Relaxed surfaces of BaSn2O5 (Pbam)

Miller indices refer to the conventional cell with roughly a = 8.2 Å, b = 9.1 Å, c = 6.4 Å. A slab's termination, or an adsorbate's site, needn't be the most stable one. Unless it was free, the lattice is the bulk crystal's, which may come from another functional.

A (100) slab (8 Ba, 40 O and 16 Sn atoms), relaxed in r2SCAN:
64
Lattice="6.3893 0 0 0 9.1655 0 0 0 30.6115" pbc="T T F"
O 0 0.879 7.596
O 3.195 0.692 7.778
Ba 0 3.368 8.136
O 1.61 7.349 8.222
O 4.779 7.349 8.222
Sn 1.538 0.157 8.71
Sn 4.852 0.157 8.71
Sn 3.195 6.399 8.928
O 1.919 4.779 9.277
O 4.47 4.779 9.277
O 1.684 1.997 9.797
O 4.705 1.997 9.797
Sn 3.195 3.313 10.02
O 0 8.894 10.026
Ba 0 6.338 10.39
O 3.195 7.89 10.406
Ba 0 1.419 12.003
O 3.195 3.833 11.988
O 0 4.026 12
Sn 3.195 7.66 12.395
O 1.68 6.34 12.532
O 4.709 6.34 12.532
O 1.905 9.049 13.186
O 4.485 9.049 13.186
Sn 1.594 4.439 13.268
Sn 4.795 4.439 13.268
O 1.691 2.539 14.048
O 4.698 2.539 14.048
Sn 3.195 1.194 14.12
Ba 0 7.52 14.409
O 0 4.906 14.502
O 3.195 5.051 14.579
O 3.195 0.468 16.033
O 0 0.324 16.11
Ba 0 2.937 16.203
Sn 3.195 5.777 16.492
O 1.691 7.122 16.564
O 4.698 7.122 16.564
Sn 1.594 9.021 17.343
Sn 4.795 9.021 17.343
O 1.905 4.466 17.426
O 4.485 4.466 17.426
O 1.68 1.758 18.079
O 4.709 1.758 18.079
Sn 3.195 3.077 18.217
Ba 0 6.002 18.608
O 3.195 8.416 18.623
O 0 8.608 18.612
Ba 0 1.755 20.222
O 3.195 3.307 20.205
O 0 4.311 20.586
Sn 3.195 7.896 20.591
O 1.684 6.58 20.814
O 4.705 6.58 20.814
O 1.919 0.197 21.334
O 4.47 0.197 21.334
Sn 3.195 1.816 21.684
Sn 1.538 4.739 21.902
Sn 4.852 4.739 21.902
O 1.61 2.766 22.389
O 4.779 2.766 22.389
Ba 0 7.951 22.476
O 3.195 5.275 22.833
O 0 5.461 23.016

A (201) slab (12 Ba, 60 O and 24 Sn atoms), relaxed in r2SCAN:
96
Lattice="9.1655 0 0 0 15.1724 0 0 0 25.6951" pbc="T T F"
O 2.701 4.978 7.877
O 1.882 12.565 7.877
Ba 1.638 2.479 8.41
O 5.157 6.478 8.43
Ba 2.944 10.065 8.41
O 8.591 14.064 8.43
O 4.231 2.712 8.472
O 0.352 10.298 8.472
Sn 4.581 4.599 8.691
Sn 0.001 12.185 8.691
O 0.181 4.595 9.003
O 4.402 12.181 9.003
Sn 1.669 5.957 9.237
Sn 2.914 13.544 9.237
O 1.889 0.066 9.523
O 2.693 7.653 9.523
O 6.405 4.145 9.555
O 7.343 11.731 9.555
Ba 5.988 1.576 10.012
O 8.655 1.715 9.957
Ba 7.761 9.162 10.012
O 5.093 9.301 9.957
Sn 7.855 5.349 10.186
O 0.098 6.885 10.171
Sn 4.656 7.313 10.184
Sn 5.893 12.935 10.186
O 4.485 14.471 10.171
Sn 9.093 14.9 10.184
O 3.507 5.261 10.507
O 1.075 12.847 10.507
O 6.533 6.73 10.885
O 7.215 14.316 10.885
O 1.875 2.87 11.251
O 2.708 10.457 11.251
Sn 9.14 2.384 11.868
O 8.501 4.396 11.874
Sn 4.609 9.97 11.868
O 5.247 11.982 11.874
O 0.41 0.364 12.073
O 4.173 7.95 12.073
Ba 3.009 0.384 12.171
O 4.551 2.58 12.155
Sn 3.181 4.11 12.179
Ba 1.574 7.97 12.171
O 0.032 10.166 12.155
Sn 1.401 11.696 12.179
O 7.252 1.982 12.584
O 6.496 9.568 12.584
O 1.913 5.342 13.111
O 2.669 12.928 13.111
Sn 5.984 3.214 13.516
O 4.614 4.743 13.54
Ba 6.157 6.94 13.524
Sn 7.764 10.8 13.516
O 9.134 12.329 13.54
Ba 7.591 14.526 13.524
O 8.755 6.96 13.622
O 4.993 14.546 13.622
O 0.664 2.927 13.821
Sn 0.026 4.94 13.827
O 3.918 10.514 13.821
Sn 4.557 12.526 13.827
O 7.29 4.453 14.444
O 6.458 12.039 14.444
O 2.633 0.593 14.81
O 1.95 8.179 14.81
O 5.658 2.062 15.189
O 8.09 9.649 15.189
Sn 4.51 0.01 15.511
O 9.067 0.438 15.524
Sn 1.31 1.975 15.51
Sn 0.073 7.596 15.511
O 4.681 8.024 15.524
Sn 3.272 9.561 15.51
O 0.511 5.609 15.738
Ba 3.178 5.747 15.683
O 4.072 13.195 15.738
Ba 1.405 13.333 15.683
O 2.76 3.179 16.141
O 1.823 10.765 16.141
O 7.276 7.257 16.172
O 6.472 14.843 16.172
Sn 7.497 1.366 16.458
Sn 6.252 8.952 16.458
O 8.984 2.728 16.692
O 4.764 10.314 16.692
Sn 4.584 2.724 17.004
Sn 9.164 10.311 17.004
O 4.935 4.611 17.224
O 8.814 12.198 17.224
O 4.009 0.846 17.266
Ba 7.527 4.845 17.285
O 0.574 8.432 17.266
Ba 6.221 12.431 17.285
O 6.464 2.345 17.818
O 7.284 9.931 17.818

A (111) slab (12 Ba, 60 O and 24 Sn atoms), relaxed in r2SCAN:
96
Lattice="10.3795 0 0 3.933 10.4576 0 0 0 28.7785" pbc="T T F"
Ba 5.518 3.199 7.884
O 1.876 0.178 8.056
O 7.917 4.5 8.183
O 3.16 3.448 8.408
O 6.673 8.065 8.64
O 5.029 0.674 8.929
Ba 3.956 7.697 8.931
Sn 7.456 9.847 8.937
Sn 7.485 6.191 8.987
O 12.299 6.159 8.97
O 5.43 5.581 9.11
Sn 0.494 0.917 9.218
O 9.119 7.373 9.247
O 8.899 1.049 9.346
Sn 2.042 4.275 9.731
O 11.994 8.7 9.817
Sn 10.865 7.06 10.13
O 1.015 2.508 10.205
O 5.941 2.984 10.538
O 4.216 9.882 10.535
Ba 8.752 3.394 10.674
O 10.853 5.098 10.817
O 7.449 10.286 10.885
Sn 5.081 1.226 11.014
O 7.333 5.602 10.972
Sn 12.556 10.183 11.015
Sn 5.387 4.984 11.076
O 3.444 4.295 11.265
O 4.718 6.9 11.552
O 6.621 0.082 11.703
O 10.13 7.594 11.956
Ba 7.367 7.893 12.112
O 9.192 1.175 12.387
Ba 1.577 0.783 12.472
O 12.643 8.752 12.593
O 4.152 1.9 12.675
O 5.477 4.567 13.206
Sn 3.767 7.538 13.217
Sn 3.483 3.787 13.266
Sn 10.655 9.02 13.282
O 8.44 3.663 13.435
O 1.529 3.133 13.529
Ba 10.538 5.376 13.489
O 5.333 8.831 13.543
O 2.92 5.755 13.681
O 8.698 9.19 13.937
Sn 8.407 1.77 14.187
O 7.999 6.317 14.256
O 7.407 0.051 14.523
Sn 6.999 4.598 14.592
O 10.641 7.636 14.842
O 2.107 0.613 15.097
O 3.498 3.235 15.25
O 3.627 7.994 15.236
Ba 4.868 0.992 15.289
O 6.967 2.705 15.344
Sn 1.544 2.581 15.513
Sn 8.685 7.806 15.497
O 9.929 1.801 15.572
Sn 5.193 9.288 15.561
O 11.254 4.468 16.104
O 6.697 8.074 16.185
Ba 3.45 5.585 16.307
O 6.215 5.193 16.392
Ba 11.973 8.932 16.667
O 9.209 9.232 16.823
O 8.785 6.286 17.075
O 4.242 9.926 17.226
O 1.583 2.073 17.514
Sn 10.02 1.384 17.703
O 8.073 0.766 17.807
Sn 10.325 5.143 17.765
Sn 6.783 6.643 17.764
O 11.891 6.539 17.894
O 4.553 1.271 17.962
Ba 6.654 2.975 18.105
O 9.466 3.385 18.24
O 4.744 6.944 18.244
O 4.012 3.86 18.574
Sn 8.475 9.765 18.649
Sn 2.985 2.093 19.048
O 7.346 8.126 18.962
O 6.508 5.32 19.433
O 10.22 9.452 19.532
Sn 4.533 5.451 19.561
O 9.976 0.787 19.669
O 3.108 0.209 19.808
Sn 7.922 0.177 19.791
O 10.378 5.695 19.85
Sn 11.884 6.979 19.841
Ba 5.004 9.129 19.848
O 12.667 8.761 20.138
O 1.867 2.92 20.37
O 7.489 1.868 20.596
O 3.151 6.19 20.723
Ba 9.888 3.17 20.894
